Relaxed surfaces of Bi2Ir2O7 (Fd-3m)

Miller indices refer to the conventional cell with roughly a = 10.3 Å. A slab's termination, or an adsorbate's site, needn't be the most stable one. Unless it was free, the lattice is the bulk crystal's, which may come from another functional.

A (111) slab with O2H added as an adsorbate (Bi8HIr8O30), relaxed in RPBE with the first 22 atoms held:
47
Lattice="7.4295 0 0 -3.7147 6.4341 0 0 0 25.0758" pbc="T T F"
O 4.087 0.215 6.105
O 7.058 0.215 6.105
O 5.572 2.788 6.105
O 1.857 3.217 6.18
Bi 1.857 1.115 6.987
Ir 5.572 1.072 7.03
Bi 0.037 4.268 6.987
Bi 3.678 4.268 6.987
O -1.857 5.362 7.821
O -0.315 1.963 8.077
O 4.03 1.963 8.077
O 1.857 5.726 8.077
O 1.857 1.459 9.56
O 0.335 4.096 9.56
O 3.38 4.096 9.56
Ir 0 2.145 10.045
Ir 3.715 2.145 10.045
Bi -1.857 5.362 10.045
Ir 1.857 5.362 10.045
O 4.05 0.194 10.53
O 7.094 0.194 10.53
O 5.572 2.83 10.53
O 0.319 2.34 12.047
O 3.386 2.319 12.04
O 1.847 4.97 12.041
O -1.854 5.394 12.458
Ir 1.856 3.211 13.037
Bi 0.05 6.408 13.121
Bi 3.678 6.399 13.147
Bi -1.825 3.214 13.153
O 1.873 1.44 14.009
O 3.395 4.096 14.049
O 0.315 4.1 14.082
O 5.571 1.12 14.197
O -1.869 3.638 15.643
O -3.389 6.326 15.57
O -0.312 6.333 15.634
Ir 1.864 1.224 15.939
Ir 3.675 4.351 16.048
Ir 0.014 4.371 16.143
O 1.839 5.061 16.225
Bi 5.594 1.14 16.345
O 0.359 2.406 16.397
O 3.335 2.415 16.476
O -0.43 4.59 17.852
O 4.076 4.822 17.917
H 4.485 4.087 18.404

A (111) slab with CO added as an adsorbate (Bi8CIr8O29), relaxed in RPBE with the first 30 atoms held:
46
Lattice="7.4295 0 0 -3.7147 6.4341 0 0 0 25.0758" pbc="T T F"
O 4.087 0.215 6.105
O 7.058 0.215 6.105
O 5.572 2.788 6.105
O 1.857 3.217 6.18
Bi 1.857 1.115 6.987
Ir 5.572 1.072 7.03
Bi 0.037 4.268 6.987
Bi 3.678 4.268 6.987
O -1.857 5.362 7.821
O -0.315 1.963 8.077
O 4.03 1.963 8.077
O 1.857 5.726 8.077
O 1.857 1.459 9.56
O 0.335 4.096 9.56
O 3.38 4.096 9.56
Ir 0 2.145 10.045
Ir 3.715 2.145 10.045
Bi -1.857 5.362 10.045
Ir 1.857 5.362 10.045
O 4.05 0.194 10.53
O 7.094 0.194 10.53
O 5.572 2.83 10.53
O 0.335 2.338 12.046
O 3.38 2.338 12.046
O 1.857 4.975 12.046
O -1.857 5.362 12.32
Bi 0 0 13.078
Bi 3.715 0 13.078
Bi -1.857 3.217 13.078
Ir 1.857 3.217 13.078
O 1.856 1.429 14.018
O 0.308 4.11 14.018
O 5.579 1.076 14.112
O 3.401 4.108 14.099
O -1.756 3.603 15.562
O -3.33 6.329 15.562
O -0.233 6.299 15.578
Ir 1.943 1.22 15.961
Ir 0.171 4.29 15.961
Ir 3.814 4.347 16.143
Bi 5.552 1.061 16.261
O 3.446 2.339 16.535
O 0.513 2.441 16.485
O 1.891 5.031 16.535
C 4.276 4.613 17.903
O 4.554 4.774 19.021

A (111) slab with C added as an adsorbate (Bi8CIr8O28), relaxed in RPBE with the first 30 atoms held:
45
Lattice="7.4295 0 0 -3.7147 6.4341 0 0 0 25.0758" pbc="T T F"
O 4.087 0.215 6.105
O 7.058 0.215 6.105
O 5.572 2.788 6.105
O 1.857 3.217 6.18
Bi 1.857 1.115 6.987
Ir 5.572 1.072 7.03
Bi 0.037 4.268 6.987
Bi 3.678 4.268 6.987
O -1.857 5.362 7.821
O -0.315 1.963 8.077
O 4.03 1.963 8.077
O 1.857 5.726 8.077
O 1.857 1.459 9.56
O 0.335 4.096 9.56
O 3.38 4.096 9.56
Ir 0 2.145 10.045
Ir 3.715 2.145 10.045
Bi -1.857 5.362 10.045
Ir 1.857 5.362 10.045
O 4.05 0.194 10.53
O 7.094 0.194 10.53
O 5.572 2.83 10.53
O 0.335 2.338 12.046
O 3.38 2.338 12.046
O 1.857 4.975 12.046
O -1.857 5.362 12.32
Bi 0 0 13.078
Bi 3.715 0 13.078
Bi -1.857 3.217 13.078
Ir 1.857 3.217 13.078
O 1.867 1.441 14.036
O 0.324 4.114 14.036
O 3.405 4.111 14.024
O 5.587 1.081 14.134
O -1.723 3.641 15.604
O -3.281 6.339 15.604
O -0.205 6.316 15.61
Ir 1.978 1.244 15.98
Ir 0.209 4.308 15.98
Bi 5.57 1.071 16.288
Ir 3.901 4.397 16.33
O 0.547 2.46 16.495
O 3.488 2.363 16.57
O 1.933 5.057 16.57
C 4.409 4.69 17.928

A (111) slab with C added as an adsorbate (Bi8CIr8O28), relaxed in RPBE with the first 30 atoms held:
45
Lattice="7.4295 0 0 -3.7147 6.4341 0 0 0 25.0758" pbc="T T F"
O 4.087 0.215 6.105
O 7.058 0.215 6.105
O 5.572 2.788 6.105
O 1.857 3.217 6.18
Bi 1.857 1.115 6.987
Ir 5.572 1.072 7.03
Bi 0.037 4.268 6.987
Bi 3.678 4.268 6.987
O -1.857 5.362 7.821
O -0.315 1.963 8.077
O 4.03 1.963 8.077
O 1.857 5.726 8.077
O 1.857 1.459 9.56
O 0.335 4.096 9.56
O 3.38 4.096 9.56
Ir 0 2.145 10.045
Ir 3.715 2.145 10.045
Bi -1.857 5.362 10.045
Ir 1.857 5.362 10.045
O 4.05 0.194 10.53
O 7.094 0.194 10.53
O 5.572 2.83 10.53
O 0.335 2.338 12.046
O 3.38 2.338 12.046
O 1.857 4.975 12.046
O -1.857 5.362 12.32
Bi 0 0 13.078
Bi 3.715 0 13.078
Bi -1.857 3.217 13.078
Ir 1.857 3.217 13.078
O 5.617 1.098 14.142
O 1.805 1.476 14.094
O 0.323 4.042 14.094
O 3.355 4.081 14.057
O -0.378 6.216 15.297
O -2.013 3.551 15.645
O -3.503 6.132 15.645
Ir 3.429 4.124 16.014
Ir 1.881 0.829 16.198
Ir -0.199 4.432 16.198
Bi 5.793 1.2 16.341
O 3.249 2.281 16.622
O 1.742 4.89 16.622
O 0.229 2.277 16.673
C -1.154 5.768 17.186
